Relaxed structures from a DFT study of Li on Ga's site next to N on O's site in Ga2O3 (C2/m); at a 6-fold site of Ga and a 3-fold site of O

They can include metastable forms, forms that only their symmetry keeps from distorting, and reference structures, such as a clean host or a free molecule. Many lattices were held, and may come from another functional. Learned potentials proposed many of the starting structures, and made any amorphous part.

A supercell with the defect (31 Ga, 1 Li, 1 N and 47 O atoms, net moment 1 μB), relaxed in HSE06:
80
Lattice="-7.5171 -1.5199 5.6388 -6.1283 7.5996 -0.0022 -4.7395 -7.5996 -5.6432" pbc="T T T"
O -8.839 -3.015 -5.295
Ga -6.963 -6.098 -4.636
Ga -6.959 -3.073 -4.583
O -5.035 -6.073 -4.257
O -11.163 -1.537 -4.248
Ga -10.148 -3.042 -3.972
Ga -10.189 -0.003 -4.017
Ga -4.048 -4.567 -3.937
O -7.33 -7.593 -3.434
O -7.262 -4.564 -3.396
O -7.306 -1.547 -3.439
O -9.713 -6.087 -2.176
O -9.657 -3.06 -2.212
O -9.713 0.001 -2.236
O -9.731 2.979 -2.163
Ga -6.771 -1.473 -1.682
Ga -12.916 -0.012 -1.71
Ga -6.82 1.497 -1.689
Ga -6.793 -4.54 -1.639
Ga -12.951 -3.034 -1.647
O -5.819 0.02 -1.451
O -5.86 3.063 -1.468
O -5.796 -3.014 -1.381
O -11.943 -1.524 -1.366
Ga -6.785 4.595 -1.399
O -11.952 -4.548 -1.35
O -11.986 1.513 -1.325
Ga -10.08 -7.653 -1.114
Ga -10.051 -4.564 -1.054
Ga -10.031 -1.505 -1.108
Ga -3.903 -3.095 -0.95
Ga -10.052 1.485 -1.019
Li -3.971 0.196 -0.899
O -8.142 -1.492 -0.398
O -14.293 -0.062 -0.439
O -8.152 1.521 -0.358
O -8.135 -4.562 -0.253
O -14.283 -3.028 -0.349
O -1.986 -0.031 -0.304
O -8.154 4.505 -0.223
O -10.176 -3.018 0.278
O -16.347 -1.506 0.338
O -10.177 -6.02 0.429
O -4.096 -1.651 0.353
O -10.219 0.003 0.354
O -4.071 1.667 0.418
O -10.238 2.998 0.406
Ga -14.409 1.341 0.839
Ga -8.328 -2.891 0.95
Ga -8.301 0.062 1.042
Ga -8.378 6.11 1.04
Ga -14.466 -1.575 1.06
Ga -8.325 3.054 1.124
O -12.554 -4.563 1.372
O -6.497 -3.079 1.419
O -12.524 -1.528 1.39
O -6.384 0.001 1.37
O -12.612 1.518 1.401
O -6.407 3.044 1.388
Ga -11.547 -3.046 1.519
Ga -5.429 -1.551 1.614
Ga -11.526 0.008 1.714
Ga -5.396 1.529 1.662
Ga -11.581 3.02 1.688
O -8.659 -1.458 2.181
O -14.808 0.002 2.153
O -8.636 1.541 2.226
O -8.689 4.575 2.253
O -9.302 -4.034 2.709
N -10.527 -3.601 3.072
O -10.979 0.092 3.404
O -11.098 3.046 3.442
O -11.111 6.051 3.396
Ga -8.271 -1.493 3.987
Ga -8.214 1.533 4.004
O -7.231 0.008 4.273
O -13.341 4.596 4.255
Ga -11.423 1.473 4.578
Ga -11.427 4.552 4.585
O -9.526 1.555 5.305

A supercell with the defect (31 Ga, 1 Li, 1 N and 47 O atoms, net moment 1 μB), relaxed in PBEsol:
80
Lattice="-7.5171 -1.5199 5.6388 -6.1283 7.5996 -0.0022 -4.7395 -7.5996 -5.6432" pbc="T T T"
O -8.845 -3.019 -5.307
Ga -6.968 -6.098 -4.633
Ga -6.965 -3.068 -4.581
O -5.044 -6.073 -4.25
O -11.168 -1.538 -4.242
Ga -10.144 -3.043 -3.967
Ga -10.186 -0.003 -4.013
Ga -4.05 -4.566 -3.938
O -7.362 -7.593 -3.435
O -7.293 -4.564 -3.397
O -7.34 -1.543 -3.439
O -9.683 -6.085 -2.174
O -9.628 -3.06 -2.209
O -9.686 0.004 -2.235
O -9.7 2.981 -2.168
Ga -12.956 -3.034 -1.651
Ga -6.777 -1.471 -1.684
Ga -12.921 -0.011 -1.713
Ga -6.824 1.492 -1.69
Ga -6.8 -4.538 -1.641
O -5.806 0.018 -1.454
O -5.847 3.054 -1.478
O -11.952 -4.55 -1.357
O -5.796 -3.012 -1.387
O -11.942 -1.524 -1.369
Ga -6.772 4.588 -1.394
O -11.984 1.515 -1.326
Ga -10.078 -7.648 -1.111
Ga -10.052 -4.563 -1.053
Ga -10.029 -1.504 -1.105
Ga -3.899 -3.084 -0.966
Ga -10.052 1.488 -1.02
Li -3.961 0.168 -0.903
O -8.14 -1.488 -0.387
O -14.29 -0.066 -0.427
O -14.282 -3.031 -0.34
O -1.99 -0.033 -0.299
O -8.15 1.526 -0.35
O -8.134 -4.561 -0.241
O -8.151 4.509 -0.219
O -10.182 -3.02 0.274
O -4.097 -1.633 0.333
O -16.351 -1.506 0.329
O -10.221 0 0.346
O -10.182 -6.021 0.418
O -4.076 1.652 0.404
O -10.238 3.001 0.389
Ga -14.407 1.349 0.849
Ga -8.33 -2.901 0.959
Ga -8.302 0.056 1.041
Ga -8.38 6.108 1.043
Ga -14.469 -1.568 1.061
Ga -8.329 3.051 1.121
O -12.562 -4.56 1.376
O -6.493 -3.077 1.423
O -12.531 -1.52 1.393
O -6.389 0.001 1.378
O -12.607 1.516 1.41
O -6.41 3.044 1.391
Ga -11.549 -3.039 1.534
Ga -5.42 -1.55 1.614
Ga -11.515 0.007 1.725
Ga -5.391 1.528 1.666
Ga -11.571 3.022 1.688
O -8.688 -1.462 2.182
O -14.839 0.008 2.156
O -8.668 1.537 2.222
O -8.722 4.575 2.249
O -9.299 -4.038 2.705
N -10.525 -3.589 3.08
O -10.943 0.075 3.415
O -11.067 3.042 3.442
O -11.081 6.055 3.397
Ga -8.277 -1.491 3.987
Ga -8.223 1.531 3.998
O -13.335 4.598 4.241
O -7.23 0.009 4.269
Ga -11.419 1.468 4.576
Ga -11.422 4.553 4.581
O -9.527 1.552 5.315

A supercell with the defect (31 Ga, 1 Li, 1 N and 47 O atoms, net moment 1 μB), relaxed in RPBE:
80
Lattice="-7.5171 -1.5199 5.6388 -6.1283 7.5996 -0.0022 -4.7395 -7.5996 -5.6432" pbc="T T T"
O -8.859 -3.023 -5.319
Ga -6.984 -6.101 -4.627
Ga -6.979 -3.064 -4.57
O -5.06 -6.075 -4.232
O -11.179 -1.539 -4.228
Ga -10.138 -3.044 -3.961
Ga -10.185 -0.003 -4.009
Ga -4.052 -4.565 -3.938
O -7.413 -7.595 -3.428
O -7.349 -4.565 -3.391
O -7.386 -1.536 -3.427
O -9.635 -6.08 -2.175
O -9.581 -3.06 -2.21
O -9.64 0.008 -2.241
O -9.654 2.986 -2.178
Ga -12.967 -3.032 -1.661
Ga -6.77 -1.467 -1.684
Ga -12.93 -0.01 -1.714
Ga -6.815 1.481 -1.684
Ga -6.819 -4.539 -1.641
O -5.768 0.013 -1.468
O -5.829 3.048 -1.494
O -11.951 -4.549 -1.37
O -5.792 -3.019 -1.4
O -11.936 -1.524 -1.386
Ga -6.762 4.582 -1.409
O -11.981 1.519 -1.335
Ga -10.069 -7.641 -1.111
Ga -10.049 -4.561 -1.056
Ga -10.019 -1.502 -1.11
Ga -3.893 -3.08 -0.979
Ga -10.045 1.493 -1.031
Li -3.942 0.146 -0.905
O -8.125 -1.485 -0.375
O -14.282 -0.064 -0.407
O -14.274 -3.032 -0.328
O -1.997 -0.037 -0.3
O -8.135 1.528 -0.341
O -8.129 -4.559 -0.218
O -8.137 4.509 -0.223
O -10.196 -3.016 0.268
O -4.106 -1.606 0.296
O -16.363 -1.506 0.32
O -10.231 0 0.336
O -10.197 -6.026 0.406
O -4.091 1.63 0.384
O -10.245 3.005 0.374
Ga -14.417 1.359 0.878
Ga -8.335 -2.91 0.976
Ga -8.31 0.052 1.045
Ga -8.388 6.108 1.043
Ga -14.482 -1.559 1.07
Ga -8.336 3.048 1.122
O -12.572 -4.553 1.396
O -6.49 -3.073 1.438
O -12.544 -1.508 1.4
O -6.397 0.001 1.393
O -12.607 1.516 1.432
O -6.417 3.042 1.408
Ga -11.555 -3.024 1.541
Ga -5.405 -1.545 1.611
Ga -11.501 0.008 1.739
Ga -5.384 1.526 1.671
Ga -11.561 3.024 1.691
O -8.735 -1.465 2.186
O -14.888 0.016 2.175
O -8.719 1.536 2.224
O -8.774 4.575 2.245
O -9.294 -4.07 2.67
N -10.505 -3.563 3.081
O -10.897 0.042 3.424
O -11.015 3.035 3.438
O -11.036 6.059 3.391
Ga -8.289 -1.487 3.984
Ga -8.234 1.532 3.994
O -13.328 4.602 4.223
O -7.226 0.011 4.263
Ga -11.408 1.455 4.568
Ga -11.414 4.553 4.571
O -9.519 1.55 5.331

A supercell with the defect (31 Ga, 1 Li, 1 N and 47 O atoms, net moment 1 μB), relaxed in r2SCAN:
80
Lattice="-7.5171 -1.5199 5.6388 -6.1283 7.5996 -0.0022 -4.7395 -7.5996 -5.6432" pbc="T T T"
O -8.843 -3.016 -5.304
Ga -6.97 -6.098 -4.634
Ga -6.966 -3.067 -4.583
O -5.047 -6.075 -4.25
O -11.172 -1.54 -4.242
Ga -10.145 -3.045 -3.969
Ga -10.187 -0.005 -4.012
Ga -4.049 -4.568 -3.941
O -7.356 -7.595 -3.434
O -7.287 -4.563 -3.397
O -7.331 -1.542 -3.439
O -9.686 -6.085 -2.174
O -9.633 -3.059 -2.21
O -9.691 0.003 -2.234
O -9.707 2.982 -2.168
Ga -12.958 -3.035 -1.653
Ga -6.777 -1.474 -1.682
Ga -12.924 -0.013 -1.71
Ga -6.82 1.495 -1.687
Ga -6.804 -4.54 -1.638
O -5.805 0.017 -1.455
O -5.845 3.059 -1.471
O -11.95 -4.549 -1.355
O -5.792 -3.015 -1.386
O -11.94 -1.525 -1.371
Ga -6.778 4.594 -1.414
O -11.982 1.515 -1.327
Ga -10.075 -7.646 -1.104
Ga -10.049 -4.562 -1.053
Ga -10.028 -1.505 -1.101
Ga -3.898 -3.094 -0.958
Ga -10.05 1.487 -1.02
Li -3.965 0.175 -0.901
O -8.14 -1.492 -0.385
O -14.291 -0.063 -0.423
O -8.149 1.523 -0.352
O -14.282 -3.03 -0.34
O -1.99 -0.033 -0.299
O -8.137 -4.562 -0.241
O -8.15 4.505 -0.228
O -10.183 -3.017 0.273
O -4.096 -1.64 0.336
O -16.351 -1.506 0.333
O -10.221 0.001 0.346
O -10.184 -6.025 0.415
O -4.076 1.657 0.407
O -10.236 2.998 0.391
Ga -14.412 1.353 0.854
Ga -8.335 -2.904 0.965
Ga -8.304 0.054 1.038
Ga -8.379 6.107 1.038
Ga -14.471 -1.566 1.058
Ga -8.326 3.049 1.113
O -12.562 -4.56 1.379
O -6.495 -3.078 1.425
O -12.536 -1.516 1.391
O -6.392 -0.002 1.377
O -12.61 1.52 1.41
O -6.412 3.041 1.395
Ga -11.553 -3.036 1.523
Ga -5.42 -1.551 1.617
Ga -11.517 0.011 1.721
Ga -5.392 1.524 1.666
Ga -11.568 3.022 1.689
O -8.683 -1.46 2.183
O -14.833 0.01 2.159
O -8.661 1.537 2.221
O -8.714 4.572 2.245
O -9.288 -4.05 2.682
N -10.52 -3.587 3.072
O -10.951 0.081 3.413
O -11.071 3.045 3.445
O -11.086 6.056 3.4
Ga -8.277 -1.487 3.987
Ga -8.224 1.533 3.998
O -13.334 4.602 4.247
O -7.226 0.011 4.271
Ga -11.419 1.473 4.581
Ga -11.423 4.555 4.586
O -9.527 1.554 5.316
